Relaxed structures: Pnma SrSnO3(010) on P4mm PbTiO3(100)

1 cell of SrSnO3(010) on 2 of PbTiO3(100), with [100] along [011]; the film is strained by +2.2% and −3.7% in the plane and +0.6% along its normal. The learned potential PET-MAD placed the film on the substrate, for up to three pairs of terminations. DFT then relaxed up to 6 Å on each side of the interface, with the rest of the substrate held and the rest of the film rigid, and the same atoms of each slab alone.

The interface (60 O, 10 Pb, 10 Sn, 10 Sr and 10 Ti atoms), relaxed in r2SCAN+rVV10:
100
Lattice="3.8953 4.1329 0 -3.8953 4.1329 0 0 0 51.84" pbc="T T F"
O -1.95 2.581 6.82
O 1.945 2.581 6.82
Pb 0.01 3.959 6.831
Pb 0.01 8.092 6.831
Ti -1.944 2.214 8.667
Ti 1.952 2.214 8.667
O -0.002 2.579 8.699
O -1.954 4.572 8.68
O 1.941 4.572 8.68
O -0.002 6.712 8.699
O -1.951 2.558 10.671
O 1.944 2.558 10.671
Pb 0.008 4.118 10.695
Pb 0.008 8.251 10.695
Ti -1.948 2.231 12.605
Ti 1.948 2.231 12.605
O 0 2.542 12.605
O -1.948 4.576 12.605
O 1.948 4.576 12.605
O 0 6.676 12.605
Pb 0 0.016 14.553
O -1.948 2.542 14.553
O 1.948 2.542 14.553
Pb 0 4.149 14.553
Ti -1.948 2.231 16.501
Ti 1.948 2.231 16.501
O 0 2.542 16.501
O -1.948 4.576 16.501
O 1.948 4.576 16.501
O 0 6.676 16.501
Pb 0 0.016 18.448
O -1.948 2.542 18.448
O 1.948 2.542 18.448
Pb 0 4.149 18.448
Ti -1.957 2.231 20.395
Ti 1.952 2.221 20.393
O 0.002 2.543 20.424
O -1.948 4.58 20.384
O 1.949 4.587 20.411
O 0 6.687 20.363
O 2.017 2.527 22.336
O -2.007 2.573 22.334
Pb -0.004 4.125 22.326
Pb 3.879 4.132 22.326
O -0.001 2.515 24.151
Ti -1.956 2.226 24.293
Ti 1.916 2.248 24.304
O 1.951 4.564 24.273
O -1.976 4.582 24.413
O 0.005 6.604 24.41
Sr -0.039 4.368 26.149
Sr -0.051 0.224 26.175
O -1.698 2.346 26.197
O 1.77 2.585 26.195
O 0.017 6.187 27.904
O -2.245 4.479 28.057
Sn -1.94 2.423 28.235
Sn 1.973 2.4 28.234
O 2.263 4.477 28.389
O 0.015 2.744 28.524
Sr 0.098 0.476 30.249
Sr 0.129 4.559 30.245
O -2.281 2.57 30.259
O -1.679 6.293 30.26
O 0.009 2.71 31.942
O 2.223 4.477 32.044
Sn -1.938 2.412 32.282
Sn 1.958 2.412 32.282
O -2.199 4.479 32.522
O 0.012 6.246 32.621
Sr -0.083 0.209 34.316
O -1.597 2.224 34.315
O 1.711 2.697 34.315
Sr -0.113 4.398 34.316
O 0.012 6.247 36.009
O -2.197 4.479 36.11
Sn -1.937 2.411 36.348
Sn 1.958 2.412 36.348
O 2.221 4.478 36.586
O 0.009 2.71 36.687
Sr 0.103 0.48 38.382
O -2.279 2.6 38.381
Sr 0.131 4.555 38.382
O -1.689 6.261 38.381
O 0.009 2.71 40.075
O 2.223 4.477 40.176
Sn -1.934 2.426 40.406
Sn 1.957 2.401 40.404
O -2.216 4.478 40.588
O 0.013 6.261 40.809
O -1.566 2.303 42.429
O 1.625 2.568 42.425
Sr -0.057 0.215 42.457
Sr -0.058 4.453 42.545
O -2.082 4.471 44.211
O -0.016 6.424 44.256
Sn -1.905 2.379 44.425
Sn 1.864 2.404 44.426
O 2.062 4.464 44.382
O -0.023 2.632 45.022

The strained slab of Pnma SrSnO3(010) alone (30 O, 10 Sn and 10 Sr atoms), relaxed in r2SCAN+rVV10:
50
Lattice="3.8953 4.1329 0 -3.8953 4.1329 0 0 0 32" pbc="T T F"
O -1.673 2.279 6.584
O 1.818 2.651 6.582
Sr -0.164 0.273 6.726
Sr -0.059 4.266 6.758
O -2.294 4.461 8.425
O 0.011 6.093 8.383
Sn -1.949 2.397 8.606
Sn 1.963 2.385 8.603
O 2.303 4.46 8.826
O 0.008 2.784 8.918
O -1.704 6.264 10.649
Sr 0.112 0.468 10.67
O -2.268 2.57 10.65
Sr 0.134 4.562 10.668
O 0.011 2.701 12.338
O 2.224 4.468 12.44
Sn -1.936 2.403 12.678
Sn 1.96 2.403 12.678
O -2.197 4.47 12.918
O 0.014 6.237 13.018
Sr -0.081 0.2 14.712
O -1.595 2.215 14.711
O 1.712 2.688 14.711
Sr -0.111 4.389 14.713
O 0.014 6.238 16.405
O -2.196 4.47 16.506
Sn -1.935 2.402 16.744
Sn 1.96 2.403 16.744
O 2.223 4.469 16.983
O 0.011 2.701 17.083
Sr 0.105 0.471 18.778
O -2.277 2.591 18.777
Sr 0.133 4.546 18.778
O -1.688 6.252 18.777
O 0.011 2.701 20.471
O 2.224 4.468 20.572
Sn -1.932 2.417 20.802
Sn 1.959 2.392 20.8
O -2.214 4.469 20.984
O 0.015 6.252 21.205
O -1.564 2.293 22.825
O 1.627 2.559 22.821
Sr -0.055 0.206 22.853
Sr -0.057 4.444 22.941
O -2.08 4.462 24.607
O -0.015 6.415 24.652
Sn -1.903 2.37 24.821
Sn 1.866 2.395 24.822
O 2.064 4.455 24.778
O -0.021 2.623 25.418

The interface (60 O, 10 Pb, 10 Sn, 10 Sr and 10 Ti atoms), relaxed in r2SCAN+rVV10:
100
Lattice="3.8953 4.1329 0 -3.8953 4.1329 0 0 0 51.2" pbc="T T F"
O -1.95 2.581 6.571
O 1.945 2.581 6.571
Pb 0.01 3.959 6.582
Pb 0.01 8.092 6.582
Ti -1.944 2.214 8.418
Ti 1.952 2.214 8.418
O -1.954 4.572 8.432
O 1.941 4.572 8.432
O -0.002 2.579 8.45
O -0.002 6.712 8.45
O -1.951 2.558 10.423
O 1.944 2.558 10.423
Pb 0.008 4.118 10.447
Pb 0.008 8.251 10.447
Ti -1.948 2.231 12.357
Ti 1.948 2.231 12.357
O 0 2.542 12.357
O -1.948 4.576 12.357
O 1.948 4.576 12.357
O 0 6.676 12.357
Pb 0 0.016 14.304
O -1.948 2.542 14.304
O 1.948 2.542 14.304
Pb 0 4.149 14.304
Ti -1.948 2.231 16.252
Ti 1.948 2.231 16.252
O 0 2.542 16.252
O -1.948 4.576 16.252
O 1.948 4.576 16.252
O 0 6.676 16.252
Pb 0 0.016 18.2
O -1.948 2.542 18.2
O 1.948 2.542 18.2
Pb 0 4.149 18.2
Ti -1.95 2.225 20.13
Ti 1.945 2.227 20.135
O 0.001 2.538 20.148
O -1.949 4.586 20.14
O 1.949 4.584 20.14
O 0.001 6.669 20.148
Pb 0.002 0.06 22.141
O -1.946 2.528 22.088
O 1.948 2.525 22.097
Pb -0.001 4.193 22.145
O -1.954 4.586 23.849
O 1.953 4.569 23.859
Ti -1.946 2.168 23.963
Ti 1.948 2.179 23.979
O 0.009 2.537 24.2
O -0.008 6.646 24.203
O -1.948 2.603 25.917
O 1.949 2.56 26.05
Sn -0.016 2.773 26.353
Sn 0.017 6.917 26.354
O -0.034 0.657 26.606
O 0.006 4.791 26.687
Sr -1.969 4.854 28.344
Sr 1.937 4.895 28.345
O -0.234 2.638 28.376
O 0.347 6.929 28.375
O 1.984 3.034 30.022
O -0.268 4.797 30.259
Sn 0.042 2.745 30.403
Sn 0.028 6.843 30.403
O 0.304 0.664 30.573
O -1.914 2.413 30.719
O 0.278 3.016 32.426
Sr -1.825 4.664 32.427
Sr 2.098 4.722 32.427
O -0.312 6.677 32.426
O -1.919 2.434 34.12
O 0.294 0.667 34.221
Sn 0.03 2.732 34.46
Sn 0.029 6.865 34.46
O -0.232 4.798 34.699
O 1.979 3.031 34.799
O -0.218 2.447 36.493
Sr -2.011 4.935 36.493
Sr 1.854 4.879 36.494
O 0.37 7.053 36.492
O 1.979 3.03 38.186
O -0.231 4.798 38.288
Sn 0.03 2.732 38.526
Sn 0.03 6.865 38.526
O 0.293 0.666 38.764
O -1.919 2.434 38.864
Sr -1.816 4.667 40.532
Sr 2.102 4.702 40.533
O 0.262 3.01 40.557
O -0.308 6.695 40.557
O -1.922 2.339 42.285
O 0.38 0.674 42.374
Sn 0.031 2.749 42.598
Sn 0.017 6.871 42.596
O 1.975 3.173 42.824
O -0.331 4.806 42.78
Sr 1.903 5.003 44.449
Sr -2.092 4.87 44.48
O -0.114 2.484 44.621
O 0.287 6.99 44.621

The strained slab of Pnma SrSnO3(010) alone (30 O, 10 Sn and 10 Sr atoms), relaxed in r2SCAN+rVV10:
50
Lattice="3.8953 4.1329 0 -3.8953 4.1329 0 0 0 32" pbc="T T F"
O -1.939 2.579 6.579
Sn -0.058 2.722 7.21
Sn 0.077 6.875 7.21
O 0.085 0.659 7.281
O 1.959 2.79 7.383
O -0.064 4.79 7.403
Sr 1.932 4.786 9.095
O -0.34 2.604 9.201
Sr -1.957 4.892 9.164
O 0.43 6.935 9.197
O 1.988 2.951 10.798
O -0.2 4.783 11.038
Sn 0.034 2.726 11.219
Sn 0.046 6.829 11.219
O 0.267 0.649 11.383
O -1.91 2.469 11.62
O 0.279 3.004 13.239
Sr -1.824 4.652 13.24
Sr 2.1 4.71 13.24
O -0.31 6.666 13.239
O -1.918 2.423 14.933
O 0.296 0.656 15.034
Sn 0.031 2.721 15.273
Sn 0.031 6.854 15.273
O -0.23 4.786 15.512
O 1.98 3.02 15.612
O -0.216 2.436 17.306
Sr -2.01 4.924 17.306
Sr 1.856 4.867 17.307
O 0.372 7.042 17.305
O 1.98 3.019 18.999
O -0.229 4.787 19.101
Sn 0.032 2.72 19.339
Sn 0.032 6.854 19.339
O 0.295 0.655 19.577
O -1.918 2.423 19.677
Sr -1.815 4.656 21.345
Sr 2.104 4.69 21.346
O 0.264 2.999 21.37
O -0.306 6.684 21.37
O -1.92 2.328 23.098
O 0.382 0.663 23.187
Sn 0.033 2.738 23.411
Sn 0.018 6.859 23.409
O 1.977 3.162 23.636
O -0.33 4.795 23.593
Sr -2.09 4.859 25.293
Sr 1.905 4.992 25.262
O -0.112 2.473 25.434
O 0.288 6.979 25.434

The interface (60 O, 10 Pb, 10 Sn, 10 Sr and 10 Ti atoms), relaxed in r2SCAN+rVV10:
100
Lattice="3.8953 4.1329 0 -3.8953 4.1329 0 0 0 51.2" pbc="T T F"
O 0.003 2.51 6.649
O 0.003 6.643 6.649
Ti -1.95 2.236 6.837
Ti 1.945 2.236 6.837
O -1.947 4.601 6.759
O 1.948 4.601 6.759
Pb 0 0.076 8.502
Pb 0 4.209 8.502
O -1.948 2.512 8.647
O 1.948 2.512 8.647
Ti -1.954 2.227 10.633
Ti 1.941 2.227 10.633
O 0.001 2.549 10.61
O -1.949 4.594 10.613
O 1.946 4.594 10.613
O 0.001 6.682 10.61
Pb 0 0.016 12.546
O -1.948 2.542 12.546
O 1.948 2.542 12.546
Pb 0 4.149 12.546
Ti -1.948 2.231 14.494
Ti 1.948 2.231 14.494
O 0 2.542 14.494
O -1.948 4.576 14.494
O 1.948 4.576 14.494
O 0 6.676 14.494
Pb 0 0.016 16.441
O -1.948 2.542 16.441
O 1.948 2.542 16.441
Pb 0 4.149 16.441
Ti -1.948 2.231 18.389
Ti 1.948 2.231 18.389
O 0 2.542 18.389
O -1.948 4.576 18.389
O 1.948 4.576 18.389
O 0 6.676 18.389
Pb -0.013 0.014 20.32
O -1.908 2.536 20.332
O 1.917 2.556 20.33
Pb -0.007 4.136 20.319
O -1.94 4.573 22.243
O 0 6.671 22.178
Ti -1.985 2.249 22.289
Ti 1.95 2.217 22.281
O 1.959 4.593 22.323
O 0.008 2.552 22.355
Pb -0.069 0.123 24.213
O 2.114 2.45 24.216
O -2.082 2.566 24.22
Pb -0.024 4.216 24.169
O -0.011 2.746 26.039
O 2.259 4.42 26.171
Sn -1.956 2.318 26.285
Sn 1.925 2.321 26.288
O -2.233 4.417 26.453
O -0.011 6.22 26.606
Sr -0.089 0.142 28.316
O -1.611 2.201 28.312
O 1.675 2.565 28.314
Sr -0.108 4.327 28.296
O -0.003 6.183 29.983
O -2.21 4.404 30.128
Sn -1.952 2.344 30.337
Sn 1.943 2.332 30.337
O 2.202 4.403 30.545
O -0.006 2.626 30.692
Sr 0.085 0.406 32.362
O -2.297 2.526 32.361
Sr 0.113 4.481 32.361
O -1.708 6.187 32.361
O -0.009 2.635 34.054
O 2.204 4.403 34.156
Sn -1.956 2.337 34.395
Sn 1.94 2.337 34.395
O -2.217 4.405 34.634
O -0.007 6.171 34.734
Sr -0.101 0.135 36.428
O -1.615 2.15 36.427
O 1.692 2.622 36.428
Sr -0.132 4.324 36.429
O -0.007 6.173 38.121
O -2.216 4.405 38.222
Sn -1.956 2.337 38.461
Sn 1.94 2.338 38.461
O 2.203 4.404 38.699
O -0.009 2.635 38.799
Sr 0.094 0.403 40.467
O -2.293 2.507 40.492
Sr 0.116 4.501 40.468
O -1.723 6.192 40.492
O -0.012 2.73 42.219
O 2.29 4.395 42.309
Sn -1.969 2.332 42.531
Sn 1.942 2.32 42.533
O -2.317 4.396 42.715
O -0.01 6.03 42.758
Sr -0.182 0.199 44.415
Sr -0.082 4.2 44.384
O -1.699 2.213 44.556
O 1.796 2.586 44.556
